Relaxed crystal structures

ErZnAsO (P4/nmm), relaxed in r2SCAN+rVV10:
{"group": "P4/nmm", "origin": 2, "cell": {"a": 3.886, "c": 8.756}, "sites": [["Er", "2c", 0.25, 0.25, 0.3787], ["Zn", "2a", 0.75, 0.25, 0], ["As", "2c", 0.25, 0.25, 0.8156], ["O", "2b", 0.75, 0.25, 0.5]]}

SrZnAsF (P4/nmm), relaxed in r2SCAN+rVV10:
{"group": "P4/nmm", "origin": 2, "cell": {"a": 4.081, "c": 9.046}, "sites": [["Sr", "2c", 0.25, 0.25, 0.3463], ["Zn", "2a", 0.75, 0.25, 0], ["As", "2c", 0.25, 0.25, 0.8304], ["F", "2b", 0.75, 0.25, 0.5]]}

BaCdAsF (P4/nmm), relaxed in r2SCAN+rVV10:
{"group": "P4/nmm", "origin": 2, "cell": {"a": 4.405, "c": 9.468}, "sites": [["Ba", "2c", 0.25, 0.25, 0.3462], ["Cd", "2a", 0.75, 0.25, 0], ["As", "2c", 0.25, 0.25, 0.8218], ["F", "2b", 0.75, 0.25, 0.5]]}
